Relaxed point defects in GaAgMgTe3 (Cc)

Each is one defect in a periodic cell, named by the atoms that it adds and removes. Nearby atoms may have rearranged, and its site needn't be the most stable one. Unless it was free, the lattice is the bulk crystal's, which may come from another functional.

One Te vacancy (Ag8Ga8Mg8Te23, charge +2), relaxed in r2SCAN+rVV10:
47
Lattice="-6.2241 -6.7783 7.1379 6.2241 -6.7783 -7.1379 9.0283 -6.7783 7.4152" pbc="T T T"
Ga 5.046 -7.808 -3.47
Te 7.527 -7.93 -2.79
Te 3.782 -10 -2.715
Te 3.704 -5.723 -2.556
Mg 4.253 -9.54 -0.087
Ag 7.516 -8.017 -0.005
Ga 3.848 -5.696 0.134
Ga 7.783 -12.545 0.168
Te 6.316 -5.69 0.866
Te 2.551 -3.58 0.936
Te 10.22 -12.457 0.97
Te 6.526 -10.401 1.018
Te 2.476 -7.793 1.055
Mg -1.315 -10.163 3.634
Ag -1.202 -5.528 3.591
Ag 6.313 -5.548 3.607
Ag 10.193 -12.354 3.71
Ga 2.706 -7.855 3.734
Mg 2.623 -3.478 3.686
Mg 10.19 -16.905 3.782
Ga 6.494 -14.661 3.817
Mg 6.39 -10.176 3.758
Ag 2.592 -12.364 4.272
Te 1.342 -9.993 4.406
Te -2.543 -7.796 4.394
Te 5.144 -7.874 4.521
Te 5.206 -16.787 4.593
Te 8.944 -14.631 4.588
Te 9.01 -10.039 4.611
Te 1.345 -5.77 4.655
Te 5.24 -12.514 4.773
Ag -2.148 -8.409 6.982
Ga 8.336 -19.332 7.211
Mg 1.358 -10.153 7.191
Mg 5.125 -16.85 7.348
Ag 8.93 -14.733 7.311
Mg 9.033 -10.239 7.33
Ag 5.116 -8.045 7.271
Ga 5.298 -12.478 7.453
Te 3.949 -10.355 8.172
Te 7.784 -17.069 8.255
Te 3.878 -14.551 8.326
Te 7.738 -12.457 8.268
Te 0.168 -7.813 8.271
Te 7.707 -7.96 8.389
Ga 4.036 -14.679 10.998
Te 2.697 -12.5 11.837

One Te vacancy (Ag8Ga8Mg8Te23, charge -2), loosely relaxed in r2SCAN+rVV10:
47
Lattice="-6.2241 -6.7783 7.1379 6.2241 -6.7783 -7.1379 9.0283 -6.7783 7.4152" pbc="T T T"
Mg 8.779 -10.053 -3.42
Ga 5.022 -7.917 -3.435
Te 7.586 -7.583 -2.91
Te 3.739 -5.728 -2.512
Te 3.702 -10.012 -2.418
Ag 7.573 -7.891 -0.119
Ga 7.642 -12.39 0.195
Ga 3.851 -5.773 0.187
Ga 1.529 -13.435 0.382
Mg 3.447 -10.544 0.492
Te 6.314 -10.22 0.875
Te 2.502 -3.629 0.948
Te 10.112 -12.363 0.997
Te 6.343 -5.642 0.98
Te 2.481 -7.885 1.062
Te 14.009 -14.517 1.346
Ag 2.259 -12.016 2.475
Mg -1.198 -10.216 3.442
Ag -1.365 -5.441 3.545
Mg 6.378 -10.168 3.673
Ga 2.648 -7.816 3.724
Ga 6.417 -14.574 3.806
Ag 10.153 -12.361 3.796
Ag 6.583 -5.561 3.796
Te -2.482 -7.907 4.269
Te 1.412 -10.019 4.496
Te 5.122 -7.845 4.542
Te 5.203 -16.79 4.581
Te 8.871 -14.669 4.634
Te 4.987 -12.471 4.635
Te 8.985 -9.975 4.642
Te 1.293 -5.667 4.634
Ag -2.639 -8.146 6.972
Ga 5.211 -12.428 7.342
Mg 1.308 -10.07 7.273
Ag 5.194 -7.917 7.343
Mg 5.414 -16.887 7.391
Mg 8.888 -10.065 7.437
Ag 8.771 -14.872 7.486
Te 7.954 -17.38 8.191
Te 3.93 -14.614 8.239
Te 7.667 -12.422 8.18
Te 3.952 -10.259 8.208
Te -0.032 -7.712 8.223
Ga 4.04 -14.567 10.939
Mg 3.948 -10.252 11.002
Te 2.912 -12.567 12.152

One Te vacancy (Ag8Ga8Mg8Te23, charge +1, atomic moments summing to 0.7 μB), loosely relaxed in r2SCAN+rVV10:
47
Lattice="-6.2241 -6.7783 7.1379 6.2241 -6.7783 -7.1379 9.0283 -6.7783 7.4152" pbc="T T T"
Ga 5.011 -7.881 -3.524
Te 3.742 -10.021 -2.692
Te 7.457 -7.986 -2.612
Te 3.755 -5.742 -2.52
Ga 13.32 -12.558 -0.453
Mg 4.447 -9.306 -0.167
Ga 7.828 -12.599 0.142
Ag 7.315 -8.063 0.178
Ga 3.826 -5.643 0.175
Te 2.479 -3.545 0.934
Te 10.278 -12.433 0.958
Te 2.476 -7.792 1.028
Te 6.285 -5.646 1.02
Te 6.475 -10.545 1.079
Te 14.344 -14.512 1.297
Mg -1.342 -10.188 3.53
Ag -1.213 -5.53 3.597
Ag 10.241 -12.339 3.722
Ga 2.71 -7.894 3.704
Mg 2.616 -3.441 3.683
Ga 6.514 -14.67 3.805
Mg 6.462 -10.226 3.806
Ag 6.518 -5.539 3.847
Ag 2.54 -12.43 4.282
Te 1.326 -10.025 4.391
Te -2.526 -7.838 4.37
Te 5.167 -7.914 4.482
Te 5.202 -16.775 4.621
Te 8.97 -14.634 4.552
Te 1.372 -5.781 4.635
Te 9.062 -10.026 4.653
Te 5.218 -12.543 4.766
Ag -2.153 -8.422 6.972
Mg 1.428 -10.211 7.175
Ag 8.874 -14.841 7.279
Ag 5.532 -7.946 7.297
Mg 5.209 -16.727 7.429
Mg 8.876 -10.194 7.404
Ga 5.286 -12.487 7.461
Te 4.077 -10.225 8.054
Te 7.81 -17.187 8.207
Te 0.2 -7.875 8.248
Te 3.79 -14.52 8.312
Te 7.732 -12.529 8.259
Mg 3.947 -10.149 10.813
Ga 4.027 -14.62 10.98
Te 2.939 -12.462 11.956

One Te vacancy (Ag8Ga8Mg8Te23, charge -1, atomic moments summing to 0.5 μB), loosely relaxed in r2SCAN+rVV10:
47
Lattice="-6.2241 -6.7783 7.1379 6.2241 -6.7783 -7.1379 9.0283 -6.7783 7.4152" pbc="T T T"
Ga 5.061 -7.937 -3.406
Te 7.621 -7.67 -2.908
Te 3.748 -5.742 -2.54
Te 3.764 -10.066 -2.45
Ag 7.68 -7.901 -0.1
Ga 3.874 -5.696 0.147
Mg 0.005 -3.415 0.063
Ag 3.113 -13.6 0.194
Ga 7.695 -12.453 0.18
Ga 0.53 -12.79 0.311
Mg 3.674 -10.631 0.419
Te 2.678 -3.436 0.848
Te 6.447 -10.241 0.871
Te 6.371 -5.657 0.902
Te 10.154 -12.442 1.008
Te 2.592 -7.896 1.012
Ag 2.347 -12.243 2.449
Ag -1.342 -5.594 3.592
Mg 2.565 -3.364 3.611
Ga 6.467 -14.616 3.743
Mg 6.408 -10.234 3.67
Mg -1.23 -10.114 3.674
Ga 2.681 -7.872 3.666
Ag 6.425 -5.589 3.693
Ag 10.153 -12.377 3.801
Te 1.499 -10.155 4.341
Te 5.137 -7.914 4.512
Te 5.201 -16.796 4.551
Te 8.907 -14.713 4.619
Te 5.041 -12.537 4.641
Te 1.338 -5.745 4.608
Te 8.992 -10.007 4.677
Te -2.59 -7.826 4.69
Mg 1.341 -10.101 7.17
Mg 5.386 -16.993 7.323
Ga 5.273 -12.505 7.346
Ag 5.101 -8.021 7.286
Ag 8.95 -14.873 7.439
Te 7.719 -12.507 8.238
Te 3.945 -10.37 8.188
Te -0.024 -7.731 8.169
Te 7.963 -17.313 8.335
Te 4.021 -14.679 8.319
Te 7.665 -7.939 8.484
Ga 4.049 -14.596 11.035
Mg 4.013 -10.253 10.974
Te 2.755 -12.532 12.04

One Mg vacancy (Ag8Ga8Mg7Te24, charge -2), relaxed in r2SCAN+rVV10:
47
Lattice="-6.2241 -6.7783 7.1379 6.2241 -6.7783 -7.1379 9.0283 -6.7783 7.4152" pbc="T T T"
Ga 5.063 -7.832 -3.578
Te 3.803 -10.011 -2.722
Te 7.511 -7.926 -2.672
Te 3.716 -5.743 -2.568
Mg 3.779 -10.148 0.042
Ga 0.007 -12.553 0.098
Ag 7.575 -7.983 0.099
Ga 7.698 -12.488 0.169
Mg 11.399 -10.153 0.181
Ga 3.842 -5.607 0.156
Te 2.506 -12.45 0.843
Te 2.321 -3.629 0.779
Te 6.317 -5.66 0.944
Te 10.142 -12.459 1.039
Te 6.4 -10.341 0.989
Te 2.54 -7.819 1.031
Ag -1.285 -5.6 3.366
Mg 2.576 -3.397 3.486
Ag 2.547 -12.387 3.623
Mg -1.284 -10.183 3.575
Ga 2.676 -7.859 3.715
Ag 6.369 -5.608 3.737
Ga 6.488 -14.622 3.8
Ag 10.053 -12.219 3.831
Mg 6.535 -10.204 3.771
Te -2.509 -7.862 4.395
Te 5.16 -16.783 4.541
Te 1.357 -10.017 4.488
Te 8.937 -14.669 4.624
Te 5.117 -7.939 4.575
Te 1.327 -5.724 4.616
Te 5.151 -12.506 4.72
Te 8.995 -9.946 4.938
Ag -2.573 -8.109 7.203
Mg 1.381 -10.147 7.261
Ag 5.295 -7.97 7.395
Ag 8.865 -14.611 7.456
Ga 5.384 -12.502 7.451
Te 7.826 -12.14 8.05
Te 7.799 -17.084 8.219
Te 3.987 -10.339 8.162
Te 0.09 -7.822 8.235
Te 3.951 -14.608 8.328
Te 7.912 -8.01 8.343
Mg 3.984 -10.2 10.928
Ga 4.028 -14.739 11.033
Te 2.752 -12.522 11.934

One Mg vacancy (Ag8Ga8Mg7Te24, charge -1, atomic moments summing to 0.7 μB), relaxed in r2SCAN+rVV10:
47
Lattice="-6.2241 -6.7783 7.1379 6.2241 -6.7783 -7.1379 9.0283 -6.7783 7.4152" pbc="T T T"
Ga 5.066 -7.829 -3.582
Te 3.809 -10.013 -2.731
Te 7.513 -7.916 -2.676
Te 3.718 -5.747 -2.579
Mg 3.786 -10.144 0.048
Ga 0.004 -12.547 0.107
Ag 7.584 -7.974 0.092
Ga 7.674 -12.481 0.18
Mg 11.401 -10.158 0.19
Ga 3.845 -5.603 0.151
Te 2.323 -3.61 0.744
Te 2.515 -12.459 0.836
Te 6.319 -5.661 0.935
Te 10.131 -12.476 1.028
Te 6.406 -10.322 0.992
Te 2.542 -7.809 1.025
Ag -1.266 -5.596 3.428
Mg 2.583 -3.379 3.467
Ag 2.552 -12.393 3.616
Mg -1.265 -10.198 3.567
Ga 2.675 -7.862 3.713
Ag 6.365 -5.611 3.721
Ga 6.468 -14.631 3.811
Ag 10.073 -12.252 3.798
Mg 6.509 -10.198 3.779
Te -2.506 -7.862 4.377
Te 5.158 -16.796 4.545
Te 1.367 -10.022 4.481
Te 8.932 -14.66 4.624
Te 5.117 -7.925 4.579
Te 1.349 -5.711 4.61
Te 5.15 -12.508 4.736
Te 8.996 -10.005 4.919
Ag -2.559 -8.098 7.187
Mg 1.384 -10.149 7.255
Ag 8.869 -14.583 7.438
Ag 5.304 -7.969 7.39
Ga 5.342 -12.507 7.469
Te 7.8 -12.16 8.09
Te 7.813 -17.062 8.203
Te 3.988 -10.327 8.172
Te 0.091 -7.824 8.238
Te 7.921 -8.012 8.333
Te 3.94 -14.624 8.361
Mg 3.984 -10.208 10.939
Ga 4.006 -14.727 11.076
Te 2.736 -12.522 11.946

One Ga vacancy (Ag8Ga7Mg8Te24, charge -3), relaxed in r2SCAN+rVV10:
47
Lattice="-6.2241 -6.7783 7.1379 6.2241 -6.7783 -7.1379 9.0283 -6.7783 7.4152" pbc="T T T"
Ga 5.015 -7.928 -3.59
Te 7.484 -7.888 -2.689
Te 3.732 -10.017 -2.636
Te 3.759 -5.728 -2.586
Mg 3.798 -10.321 0.148
Ag 7.577 -7.923 0.069
Ga 3.807 -5.703 0.095
Ga 7.728 -12.47 0.206
Te 2.327 -12.401 0.826
Te 6.273 -5.641 0.93
Te 2.551 -3.512 0.86
Te 10.186 -12.429 0.965
Te 6.454 -10.296 0.983
Te 2.525 -7.87 1.022
Te 14.06 -14.429 1.26
Mg -1.29 -10.148 3.374
Ag 2.585 -12.352 3.519
Ag -1.325 -5.581 3.572
Mg 2.57 -3.374 3.626
Ga 2.66 -7.887 3.711
Ag 6.508 -5.589 3.703
Ga 6.512 -14.657 3.808
Ag 10.171 -12.367 3.757
Mg 6.415 -10.186 3.753
Te -2.541 -7.926 4.407
Te 1.324 -10.018 4.485
Te 5.186 -16.804 4.564
Te 8.958 -14.709 4.627
Te 9.021 -9.993 4.649
Te 5.113 -7.884 4.553
Te 1.33 -5.73 4.636
Te 5.148 -12.526 4.72
Mg 1.374 -10.151 7.238
Ag -2.531 -7.831 7.227
Mg 5.349 -16.88 7.374
Ga 5.308 -12.485 7.415
Ag 5.31 -8.012 7.376
Ag 8.831 -14.873 7.464
Mg 8.886 -9.992 7.454
Te 7.864 -17.32 8.147
Te 7.768 -12.418 8.198
Te 3.986 -10.329 8.162
Te 0.143 -7.82 8.25
Te 3.954 -14.609 8.275
Ga 4.02 -14.526 10.983
Mg 3.921 -10.333 10.956
Te 2.754 -12.559 12.035

One Ga vacancy (Ag8Ga7Mg8Te24, charge -2, atomic moments summing to 0.6 μB), relaxed in r2SCAN+rVV10:
47
Lattice="-6.2241 -6.7783 7.1379 6.2241 -6.7783 -7.1379 9.0283 -6.7783 7.4152" pbc="T T T"
Ga 5.008 -7.926 -3.58
Te 3.716 -10.031 -2.677
Te 7.473 -7.926 -2.667
Te 3.766 -5.738 -2.575
Mg 3.731 -10.235 0.087
Ag 7.57 -7.942 0.097
Ga 3.835 -5.692 0.104
Ga 7.724 -12.454 0.19
Te 2.348 -12.42 0.902
Te 2.552 -3.515 0.861
Te 10.19 -12.421 0.963
Te 6.389 -10.314 0.962
Te 2.5 -7.821 1.03
Te 6.297 -5.645 0.956
Te 14.087 -14.438 1.268
Mg -1.27 -10.175 3.386
Ag -1.324 -5.591 3.555
Mg 2.591 -3.394 3.627
Ag 2.531 -12.379 3.654
Ag 10.187 -12.373 3.749
Mg 6.43 -10.168 3.734
Ga 2.682 -7.866 3.717
Ag 6.532 -5.591 3.74
Ga 6.489 -14.649 3.8
Te -2.529 -7.94 4.379
Te 1.332 -9.994 4.485
Te 5.207 -16.81 4.565
Te 8.94 -14.696 4.609
Te 9.03 -10.006 4.644
Te 5.133 -7.877 4.563
Te 1.326 -5.729 4.628
Te 5.141 -12.505 4.695
Mg 1.353 -10.141 7.241
Ag -2.528 -7.829 7.17
Mg 5.402 -16.9 7.366
Ag 8.814 -14.859 7.443
Ga 5.259 -12.486 7.41
Ag 5.318 -7.997 7.387
Mg 8.884 -10.019 7.451
Te 7.949 -17.334 8.15
Te 3.974 -10.309 8.148
Te 7.726 -12.427 8.182
Te 0.107 -7.787 8.236
Te 3.96 -14.644 8.268
Mg 3.899 -10.317 10.936
Ga 4.024 -14.55 10.977
Te 2.809 -12.565 12.067

One interstitial Te atom (Ag8Ga8Mg8Te25, charge -2), loosely relaxed in r2SCAN+rVV10:
49
Lattice="-6.2241 -6.7783 7.1379 6.2241 -6.7783 -7.1379 9.0283 -6.7783 7.4152" pbc="T T T"
Ga 5.013 -7.782 -3.487
Te 3.796 -10.086 -3.074
Te 7.45 -7.968 -2.646
Te 3.743 -5.694 -2.46
Mg 4.733 -10.885 -0.522
Ag 0.525 -8.155 -0.084
Ga 0.111 -12.428 -0.002
Ag 7.416 -7.934 0.138
Mg 0.159 -3.318 0.138
Ga 3.654 -5.778 0.376
Te 3.229 -8.541 0.454
Ga 7.85 -12.268 0.746
Te 2.844 -3.124 0.735
Te 2.549 -12.258 0.824
Te 6.246 -5.565 0.956
Te 6.426 -14.499 1.294
Te 10.353 -12.413 1.257
Te 6.538 -10.176 1.527
Te 1.658 -6.056 2.329
Ag -1.23 -5.558 2.971
Ga 2.813 -8.24 3.105
Ag 2.353 -12.409 3.594
Mg -1.292 -10.196 3.558
Mg 2.335 -3.626 3.598
Ag 6.275 -5.574 3.707
Ga 6.356 -14.725 3.909
Ag 10.161 -12.345 4.006
Mg 6.356 -10.059 4.224
Te -2.425 -7.738 4.214
Te 1.317 -9.976 4.442
Te 4.986 -16.842 4.643
Te 8.865 -14.73 4.615
Te 4.976 -12.525 4.634
Te 4.892 -7.788 4.64
Te 9.075 -9.919 4.784
Te 0.827 -5.402 5.473
Ag -2.234 -7.58 6.983
Mg 1.26 -10.038 7.221
Ga 5.165 -12.486 7.273
Mg 5.221 -16.893 7.384
Ag 5.141 -8.012 7.426
Te 7.703 -12.51 7.653
Te 3.882 -10.356 8.119
Te 7.878 -17.018 8.201
Te 3.878 -14.585 8.305
Te 7.799 -7.763 8.364
Mg 3.916 -10.193 10.869
Ga 4.096 -14.589 10.984
Te 2.681 -12.502 11.886

One interstitial Te atom (Ag8Ga8Mg8Te25, charge -1, atomic moments summing to 0.6 μB), relaxed in r2SCAN+rVV10:
49
Lattice="-6.2241 -6.7783 7.1379 6.2241 -6.7783 -7.1379 9.0283 -6.7783 7.4152" pbc="T T T"
Ga 5.107 -7.792 -3.574
Te 3.7 -9.929 -2.98
Te 7.525 -8.029 -2.738
Te 3.834 -5.671 -2.606
Mg 4.623 -10.686 -0.471
Ga 0.196 -12.399 -0.048
Ag 7.508 -8.018 0.035
Ag 0.419 -7.866 0.142
Ga 4.024 -5.783 0.075
Mg 0.161 -3.353 0.082
Te 3.153 -8.274 0.585
Te 2.661 -12.348 0.732
Ga 7.862 -12.274 0.804
Te 2.835 -3.501 0.816
Te 6.418 -14.498 1.286
Te 10.371 -12.399 1.285
Te 6.506 -10.146 1.516
Te 1.046 -6.341 2.704
Ag -1.765 -5.498 3.033
Ga 2.802 -8.132 3.271
Ag 2.423 -12.487 3.483
Mg -1.167 -10.134 3.481
Ag 6.331 -5.51 3.608
Mg 2.336 -3.777 3.606
Ga 6.376 -14.712 3.913
Ag 10.166 -12.406 4.045
Mg 6.301 -10.046 4.235
Te -2.491 -7.834 4.28
Te 1.429 -10.075 4.418
Te 5.003 -16.846 4.608
Te 4.977 -12.526 4.622
Te 4.957 -7.685 4.639
Te 8.844 -14.728 4.727
Te 9.03 -9.983 4.752
Te 0.791 -5.234 5.532
Ag -2.324 -7.901 7.066
Mg 1.353 -9.961 7.178
Mg 5.287 -16.915 7.348
Ga 5.075 -12.477 7.261
Ag 5.233 -7.943 7.409
Te 7.6 -12.416 7.731
Te 0.258 -12.352 8.002
Te 7.954 -17.002 8.142
Te 3.938 -10.274 8.107
Te 3.913 -14.631 8.293
Te 7.893 -7.755 8.305
Mg 3.855 -10.16 10.854
Ga 4.061 -14.656 10.978
Te 2.708 -12.521 11.848

One interstitial Ag atom (Ag9Ga8Mg8Te24, charge +1), loosely relaxed in r2SCAN+rVV10:
49
Lattice="-6.2241 -6.7783 7.1379 6.2241 -6.7783 -7.1379 9.0283 -6.7783 7.4152" pbc="T T T"
Ag 7.732 -7.89 -5.272
Ga 5.02 -7.834 -3.448
Te 3.785 -10.028 -2.766
Te 3.705 -5.701 -2.585
Te 7.466 -7.923 -2.489
Ga 0.033 -12.365 -0.019
Mg 3.92 -9.993 -0.025
Ga 3.938 -5.759 0.072
Ga 7.713 -12.545 0.178
Mg 11.392 -10.179 0.159
Ag 7.633 -7.985 0.379
Te 2.536 -12.276 0.728
Te 6.362 -5.628 0.895
Te 2.551 -3.653 0.93
Te 10.161 -12.488 0.995
Te 6.446 -10.38 0.964
Te 2.527 -7.807 1.009
Ag 2.503 -12.446 3.545
Mg -1.22 -10.166 3.578
Ag -1.272 -5.63 3.559
Mg 6.388 -10.245 3.723
Ga 2.695 -7.883 3.698
Ag 6.332 -5.548 3.655
Mg 2.539 -3.47 3.718
Ga 6.472 -14.642 3.792
Ag 10.13 -12.341 3.754
Te 1.405 -10.043 4.443
Te 5.159 -16.782 4.548
Te -2.513 -7.907 4.464
Te 5.153 -7.903 4.459
Te 8.921 -14.67 4.584
Te 8.992 -9.995 4.64
Te 1.316 -5.805 4.647
Te 5.1 -12.546 4.695
Mg 1.401 -10.103 7.202
Ag -2.526 -8.006 7.23
Ag 5.082 -8.021 7.196
Ag 8.959 -14.726 7.338
Ga 5.286 -12.482 7.378
Mg 8.975 -10.146 7.384
Te 7.768 -17.046 8.234
Te 7.723 -12.433 8.21
Te 3.989 -10.342 8.157
Te 0.097 -7.835 8.248
Te 4.021 -14.613 8.355
Te 7.746 -7.753 8.38
Mg 3.958 -10.187 10.912
Ga 4.083 -14.632 11.036
Te 2.698 -12.511 11.877

Te in place of one Ag atom (Ag7Ga8Mg8Te25, charge +3), loosely relaxed in r2SCAN+rVV10:
48
Lattice="-6.2241 -6.7783 7.1379 6.2241 -6.7783 -7.1379 9.0283 -6.7783 7.4152" pbc="T T T"
Ga 5.146 -7.817 -3.487
Te 3.807 -9.976 -2.795
Te 7.565 -7.894 -2.672
Te 3.765 -5.746 -2.548
Mg 0.056 -3.304 -0.062
Ga 0.168 -12.554 -0.013
Mg 3.867 -10.198 -0.047
Ag 7.507 -8.004 0.064
Ga 3.975 -5.63 0.121
Mg 11.231 -10.161 0.183
Ga 7.665 -12.494 0.256
Te 2.552 -12.412 0.873
Te 6.406 -5.648 0.932
Te 2.599 -3.566 0.907
Te 6.406 -10.339 0.984
Te 10.137 -12.53 1.056
Te 2.82 -7.824 1.163
Ag 2.5 -12.349 3.621
Ga 6.246 -14.624 3.729
Mg -1.236 -10.169 3.664
Mg 6.366 -10.152 3.724
Ag -1.237 -5.581 3.697
Ag 6.355 -5.568 3.662
Mg 2.576 -3.423 3.655
Ag 10.242 -12.278 3.803
Ga 2.644 -7.839 3.874
Te 8.847 -14.62 4.352
Te -2.525 -7.884 4.4
Te 1.373 -10.008 4.501
Te 5.119 -7.843 4.538
Te 5.182 -16.821 4.585
Te 8.976 -9.995 4.621
Te 5.09 -12.476 4.701
Te 1.341 -5.713 4.715
Te 8.924 -14.737 7.194
Ag -2.524 -7.981 7.155
Ga 5.121 -12.568 7.338
Mg 1.415 -10.133 7.251
Ag 5.214 -7.976 7.272
Te 4.055 -10.323 8.141
Te 0.079 -7.845 8.226
Te 7.663 -17.235 8.254
Te 3.853 -14.625 8.342
Te 7.625 -12.422 8.289
Te 7.774 -7.792 8.388
Mg 4.022 -10.294 10.901
Ga 4.07 -14.632 11.01
Te 2.699 -12.529 11.903

Te in place of one Ag atom (Ag7Ga8Mg8Te25, charge +1), relaxed in r2SCAN+rVV10:
48
Lattice="-6.2241 -6.7783 7.1379 6.2241 -6.7783 -7.1379 9.0283 -6.7783 7.4152" pbc="T T T"
Ga 5.142 -7.855 -3.468
Te 3.819 -9.998 -2.701
Te 7.583 -7.891 -2.666
Te 3.806 -5.761 -2.486
Mg 0.082 -3.412 -0.057
Ga 0.122 -12.605 0.069
Mg 3.75 -10.048 0.084
Ag 7.519 -8.014 0.085
Ga 7.67 -12.468 0.189
Ga 3.941 -5.759 0.211
Te 2.542 -12.405 0.865
Te 6.399 -5.654 0.939
Te 2.639 -3.569 0.887
Te 10.126 -12.383 0.971
Te 6.357 -10.339 0.966
Te 2.508 -7.759 1.123
Ga 6.356 -14.612 3.626
Ag 2.567 -12.35 3.623
Mg 2.602 -3.406 3.635
Ag 10.361 -12.197 3.723
Mg 6.396 -10.165 3.707
Ga 2.798 -7.833 3.748
Ag -1.183 -5.57 3.724
Ag 6.385 -5.605 3.684
Mg -1.143 -10.202 3.757
Te 8.916 -14.549 4.225
Te -2.497 -7.894 4.347
Te 5.229 -16.794 4.509
Te 1.48 -9.976 4.515
Te 9.004 -9.99 4.627
Te 5.206 -7.885 4.638
Te 5.159 -12.494 4.716
Te 1.417 -5.731 4.654
Te 8.159 -14.91 6.953
Ag -2.576 -7.967 7.085
Mg 5.157 -16.832 7.258
Mg 1.379 -10.115 7.258
Ga 5.17 -12.467 7.392
Ag 5.187 -7.936 7.401
Te 0.032 -7.8 8.117
Te 3.982 -10.288 8.208
Te 3.877 -14.581 8.328
Te 7.647 -12.442 8.297
Te 7.803 -7.926 8.404
Te 7.573 -17.492 8.466
Ga 4.077 -14.621 11
Mg 4.03 -10.244 10.964
Te 2.738 -12.516 11.956

Te in place of one Mg atom (Ag8Ga8Mg7Te25, charge +2), relaxed in r2SCAN+rVV10:
48
Lattice="-6.2241 -6.7783 7.1379 6.2241 -6.7783 -7.1379 9.0283 -6.7783 7.4152" pbc="T T T"
Ga 5.08 -7.864 -3.424
Te 3.756 -9.992 -2.7
Te 7.537 -7.888 -2.701
Te 3.742 -5.749 -2.555
Ga 0.088 -12.43 0.033
Mg 3.783 -10.154 0.054
Ag 7.568 -8.009 0.059
Ga 3.965 -5.841 0.096
Ga 7.672 -12.475 0.203
Te 2.515 -12.459 0.868
Te 6.38 -5.681 0.927
Te 2.84 -3.565 0.897
Te 10.135 -12.419 0.987
Te 6.395 -10.326 0.965
Te 2.52 -7.832 1.047
Te 13.775 -14.407 1.307
Ag 2.536 -12.339 3.626
Mg -1.202 -10.236 3.567
Ag 10.219 -12.48 3.717
Mg 6.309 -10.199 3.713
Ga 2.676 -7.866 3.728
Ag -1.247 -5.55 3.72
Ag 6.356 -5.556 3.68
Mg 2.559 -3.426 3.705
Ga 6.468 -14.646 3.793
Te -2.471 -7.912 4.35
Te 9.059 -10.084 4.411
Te 5.178 -16.788 4.543
Te 1.383 -10.002 4.487
Te 5.131 -7.869 4.511
Te 8.908 -14.694 4.616
Te 5.127 -12.526 4.707
Te 1.351 -5.753 4.661
Ag -2.418 -7.92 7.105
Mg 1.357 -10.128 7.232
Ag 5.02 -7.986 7.235
Mg 5.186 -16.906 7.295
Ag 8.977 -14.74 7.358
Ga 5.176 -12.451 7.352
Te 9.025 -10.127 7.391
Te 7.79 -17.085 8.229
Te 3.951 -10.316 8.188
Te 3.925 -14.588 8.317
Te 0.126 -7.81 8.254
Te 7.633 -12.524 8.351
Mg 3.96 -10.21 10.943
Ga 4.112 -14.563 10.988
Te 2.703 -12.535 11.923

Te in place of one Mg atom (Ag8Ga8Mg7Te25, charge +1, atomic moments summing to 0.7 μB), relaxed in r2SCAN+rVV10:
48
Lattice="-6.2241 -6.7783 7.1379 6.2241 -6.7783 -7.1379 9.0283 -6.7783 7.4152" pbc="T T T"
Ga 5.058 -7.811 -3.536
Mg 8.75 -10.148 -3.362
Te 3.732 -9.934 -2.728
Te 7.492 -7.837 -2.663
Te 3.733 -5.714 -2.53
Mg 3.732 -10.102 0.014
Ga 0.053 -12.555 0.106
Ag 7.574 -8.027 0.084
Ga 3.971 -5.739 0.149
Ga 7.689 -12.466 0.225
Te 2.509 -12.398 0.873
Te 6.338 -10.329 0.924
Te 6.41 -5.686 0.943
Te 10.167 -12.447 0.976
Te 2.817 -3.51 0.992
Te 2.52 -7.771 1.068
Ag 2.511 -12.314 3.628
Mg -1.241 -10.198 3.587
Ag 10.199 -12.363 3.743
Mg 6.164 -10.138 3.662
Ag -1.324 -5.533 3.749
Ag 6.357 -5.543 3.69
Ga 6.469 -14.613 3.808
Ga 2.639 -7.816 3.755
Te 8.902 -9.956 4.163
Te -2.539 -7.91 4.409
Te 1.355 -9.968 4.504
Te 5.178 -16.763 4.565
Te 8.914 -14.639 4.625
Te 5.078 -7.813 4.579
Te 5.108 -12.502 4.708
Te 1.3 -5.713 4.685
Te 9.399 -10.928 6.917
Ag -2.423 -7.878 7.172
Mg 5.201 -16.9 7.324
Mg 1.382 -10.13 7.254
Ag 5.29 -7.95 7.346
Ag 8.956 -14.849 7.382
Ga 5.19 -12.43 7.362
Te 3.99 -10.264 8.167
Te 7.781 -17.174 8.26
Te 3.938 -14.57 8.294
Te 0.144 -7.81 8.268
Te 7.598 -12.649 8.387
Te 7.844 -7.933 8.376
Mg 3.937 -10.177 10.93
Ga 4.07 -14.512 10.968
Te 2.7 -12.491 11.958

Ag in place of one Te atom (Ag9Ga8Mg8Te23, charge +1), relaxed in r2SCAN+rVV10:
48
Lattice="-6.2241 -6.7783 7.1379 6.2241 -6.7783 -7.1379 9.0283 -6.7783 7.4152" pbc="T T T"
Ga 5.106 -7.805 -3.558
Te 7.547 -7.96 -2.747
Te 3.652 -9.882 -2.641
Te 3.709 -5.747 -2.586
Ag 7.541 -8.054 0.04
Ga 0.557 -12.367 0.061
Mg 3.616 -10.176 0.132
Ga 3.89 -5.748 0.09
Ga 7.682 -12.454 0.183
Te 6.356 -5.68 0.838
Te 6.27 -10.359 0.927
Te 2.52 -3.647 0.882
Te 10.133 -12.41 1.007
Te 2.482 -7.798 1.064
Mg -1.21 -10.256 3.551
Ag 6.3 -5.547 3.578
Mg 2.594 -3.5 3.632
Mg 6.357 -10.128 3.685
Ga 2.667 -7.813 3.732
Ga 6.47 -14.636 3.835
Ag 10.126 -12.379 3.77
Ag -1.462 -5.497 3.77
Ag 2.594 -12.388 4.198
Te -2.627 -7.941 4.358
Te 1.373 -9.993 4.452
Te 5.107 -7.835 4.542
Te 5.178 -16.786 4.562
Te 8.948 -10.035 4.632
Te 8.903 -14.677 4.653
Te 1.242 -5.753 4.655
Te 5.24 -12.475 4.78
Ag -3.431 -5.775 6.06
Ag -2.298 -8.279 7.071
Mg 1.366 -10.109 7.24
Mg 5.305 -16.958 7.317
Ag 5.294 -7.878 7.325
Ag 8.875 -14.684 7.431
Mg 8.918 -10.132 7.407
Ga 5.262 -12.461 7.479
Te 4.008 -10.236 8.101
Te 7.937 -17.16 8.222
Te 3.93 -14.653 8.256
Te 0.109 -7.776 8.275
Te 7.927 -7.67 8.337
Te 7.684 -12.398 8.374
Mg 3.882 -10.195 10.85
Ga 3.902 -14.637 10.927
Te 2.652 -12.509 11.868
